Relaxed structures: C2/c Y2SiO5(10-1) on P-4m2 InGaSb2(100) [zincblende (110)]

2 cells of Y2SiO5(10-1) on 6 of InGaSb2(100), with [101] along [001]; the film is strained by +2.3% and −0.5% in the plane and −0.5% along its normal. The learned potential PET-MAD placed the film on the substrate, for up to three pairs of terminations. DFT then relaxed up to 6 Å on each side of the interface, with the rest of the substrate held and the rest of the film rigid, and the same atoms of each slab alone.

The strained slab of C2/c Y2SiO5(10-1) alone (160 O, 32 Si and 64 Y atoms), relaxed in r2SCAN+rVV10:
256
Lattice="0 12.7764 0 -13.3339 0 0 0 0 33.6" pbc="T T F"
O -8.877 2.35 7.021
O -2.21 2.35 7.022
O -11.42 8.737 7.005
O -4.752 8.737 7.005
O -10.319 6.147 7.139
O -3.65 6.148 7.138
O -9.984 12.536 7.136
O -3.318 12.538 7.136
Y -10.173 4.033 7.622
Y -3.506 4.034 7.622
Y -10.136 10.422 7.619
Y -3.469 10.423 7.619
Si -9.283 1.02 7.86
Si -2.616 1.021 7.861
O -12.242 3.585 7.915
O -5.574 3.585 7.915
Si -11.029 7.409 7.853
Si -4.362 7.409 7.852
O -8.069 9.97 7.916
O -1.403 9.97 7.916
Y -12.632 1.552 8.661
Y -5.965 1.552 8.661
O -12.337 6.901 8.735
O -5.67 6.9 8.733
Y -7.691 7.936 8.663
Y -1.024 7.936 8.663
O -7.983 0.511 8.752
O -1.316 0.511 8.752
O -10.39 1.672 8.927
O -3.723 1.672 8.928
O -9.931 8.061 8.93
O -3.265 8.06 8.931
O -8.076 5.676 9.336
O -1.409 5.676 9.335
O -12.239 12.067 9.329
O -5.572 12.067 9.329
Y -12.68 4.834 9.705
Y -6.013 4.834 9.705
Y -7.633 11.22 9.707
Y -0.965 11.219 9.708
O -10.425 4.552 9.832
O -3.759 4.552 9.832
O -9.89 10.94 9.83
O -3.223 10.941 9.831
O -12.549 2.624 10.51
O -5.882 2.624 10.51
Si -9.09 5.22 10.532
Si -2.423 5.22 10.532
O -7.772 9.009 10.512
O -1.105 9.009 10.512
Si -11.227 11.61 10.526
Si -4.56 11.61 10.526
Y -10.184 2.315 11.055
Y -3.518 2.315 11.055
Y -10.135 8.705 11.056
Y -3.468 8.705 11.056
O -8.486 3.89 11.267
O -1.818 3.889 11.266
O -11.837 10.279 11.257
O -5.17 10.279 11.257
O -10.884 0.072 11.496
O -4.218 0.073 11.496
O -9.435 6.461 11.498
O -2.768 6.461 11.498
O -12.789 5.171 12.007
O -6.122 5.171 12.007
O -7.528 11.56 12.008
O -0.861 11.56 12.008
O -8.485 1.334 12.274
O -1.818 1.334 12.275
O -11.835 7.723 12.276
O -5.168 7.722 12.276
Y -6.801 2.924 12.484
Y -0.134 2.924 12.484
Y -6.852 9.316 12.484
Y -0.185 9.316 12.484
Si -7.878 0.005 13.018
Si -1.212 0.005 13.018
O -11.18 2.555 12.966
O -4.513 2.555 12.966
Si -12.441 6.392 13.018
Si -5.774 6.392 13.018
O -9.139 8.945 12.966
O -2.473 8.945 12.966
Y -10.985 0.371 13.718
Y -4.318 0.371 13.718
Y -9.335 6.76 13.719
Y -2.668 6.76 13.719
O -13.242 0.645 13.786
O -6.575 0.645 13.786
O -7.079 7.031 13.786
O -0.412 7.031 13.786
O -11.397 5.884 14.164
O -4.73 5.884 14.164
O -8.924 12.272 14.162
O -2.257 12.272 14.162
O -8.921 4.59 14.386
O -2.254 4.59 14.386
O -11.4 10.98 14.383
O -4.733 10.98 14.383
O -13.239 3.443 14.766
O -6.572 3.443 14.766
Y -10.985 3.716 14.831
Y -4.318 3.716 14.831
O -7.082 9.833 14.763
O -0.415 9.833 14.763
Y -9.336 10.104 14.831
Y -2.669 10.104 14.831
Si -7.877 4.083 15.532
Si -1.21 4.083 15.532
Si -12.443 10.472 15.529
Si -5.776 10.472 15.529
O -11.178 1.532 15.583
O -4.511 1.532 15.583
O -9.14 7.92 15.584
O -2.473 7.92 15.584
Y -6.8 1.163 16.066
Y -0.133 1.163 16.066
Y -6.852 7.55 16.066
Y -0.185 7.55 16.066
O -8.48 2.751 16.273
O -1.813 2.751 16.273
O -11.838 9.137 16.267
O -5.171 9.137 16.267
O -7.514 5.319 16.51
O -0.847 5.319 16.51
O -12.804 11.707 16.511
O -6.137 11.707 16.511
O -10.847 4.013 17.079
O -4.18 4.013 17.079
O -9.472 10.4 17.079
O -2.805 10.4 17.079
O -8.505 0.192 17.319
O -1.837 0.192 17.319
O -11.815 6.582 17.318
O -5.148 6.582 17.318
Y -10.185 1.782 17.524
Y -3.518 1.782 17.524
Y -10.134 8.168 17.524
Y -3.467 8.168 17.524
O -12.473 1.411 18.006
O -5.806 1.411 18.006
O -7.847 7.798 18.006
O -1.18 7.798 18.006
Si -11.212 5.248 18.059
Si -4.545 5.248 18.059
Si -9.108 11.635 18.059
Si -2.441 11.635 18.059
Y -7.652 5.614 18.758
Y -0.985 5.614 18.758
O -9.908 5.889 18.827
O -3.241 5.889 18.827
Y -12.669 12.003 18.759
Y -6.002 12.003 18.759
O -10.412 12.275 18.826
O -3.746 12.275 18.826
O -12.257 4.739 19.202
O -5.59 4.739 19.202
O -8.064 11.127 19.204
O -1.397 11.127 19.204
O -8.066 3.446 19.423
O -1.399 3.446 19.423
O -12.255 9.834 19.427
O -5.588 9.834 19.427
O -10.415 2.3 19.804
O -3.748 2.3 19.804
O -9.905 8.686 19.806
O -3.238 8.686 19.806
Y -12.67 2.571 19.871
Y -6.003 2.571 19.871
Y -7.651 8.96 19.871
Y -0.984 8.96 19.871
O -12.474 0.387 20.624
O -5.807 0.387 20.624
Si -9.109 2.939 20.57
Si -2.442 2.939 20.57
O -7.845 6.775 20.623
O -1.178 6.775 20.623
Si -11.211 9.326 20.572
Si -4.544 9.326 20.572
Y -10.186 0.016 21.106
Y -3.519 0.016 21.106
Y -10.133 6.406 21.106
Y -3.466 6.406 21.106
O -8.505 1.604 21.307
O -1.838 1.604 21.307
O -11.813 7.994 21.313
O -5.146 7.994 21.313
O -9.455 4.155 21.586
O -2.788 4.155 21.586
O -10.862 10.545 21.584
O -4.195 10.545 21.584
O -12.769 2.862 22.087
O -6.102 2.862 22.087
O -7.545 9.253 22.087
O -0.878 9.253 22.087
O -11.824 5.435 22.305
O -5.157 5.435 22.305
O -8.499 11.822 22.315
O -1.832 11.822 22.315
Y -6.806 0.618 22.531
Y -0.139 0.618 22.531
Y -6.846 7.01 22.531
Y -0.179 7.01 22.531
Si -12.425 4.108 23.044
Si -5.758 4.108 23.044
Si -7.891 10.494 23.049
Si -1.224 10.494 23.049
O -11.101 0.32 23.088
O -4.434 0.32 23.088
O -9.221 6.704 23.09
O -2.554 6.704 23.09
O -7.094 4.77 23.747
O -0.427 4.77 23.747
O -13.222 11.158 23.748
O -6.555 11.158 23.748
Y -9.345 4.487 23.894
Y -2.679 4.487 23.894
Y -10.966 10.879 23.889
Y -4.299 10.879 23.889
O -11.415 3.66 24.245
O -4.748 3.66 24.245
O -8.901 10.043 24.248
O -2.234 10.043 24.248
O -13.297 1.26 24.652
O -6.63 1.26 24.652
O -7.028 7.65 24.654
O -0.361 7.65 24.654
Y -11.055 1.405 24.934
Y -4.388 1.405 24.934
O -9.022 2.435 24.92
O -2.355 2.435 24.92
Y -9.269 7.786 24.937
Y -2.602 7.786 24.937
O -11.298 8.826 24.896
O -4.631 8.826 24.896
O -8.89 5.743 25.688
O -2.223 5.743 25.688
O -11.419 12.137 25.687
O -4.752 12.137 25.687
Si -7.693 1.919 25.767
Si -1.026 1.919 25.767
Si -12.619 8.308 25.755
Si -5.952 8.308 25.755
Y -6.816 5.289 25.946
Y -0.149 5.289 25.946
Y -6.823 11.678 25.95
Y -0.156 11.678 25.95
O -6.932 3.171 26.453
O -0.265 3.171 26.453
O -6.701 9.557 26.456
O -0.034 9.557 26.456
O -8.054 0.596 26.632
O -1.387 0.596 26.632
O -12.236 6.98 26.605
O -5.569 6.98 26.605
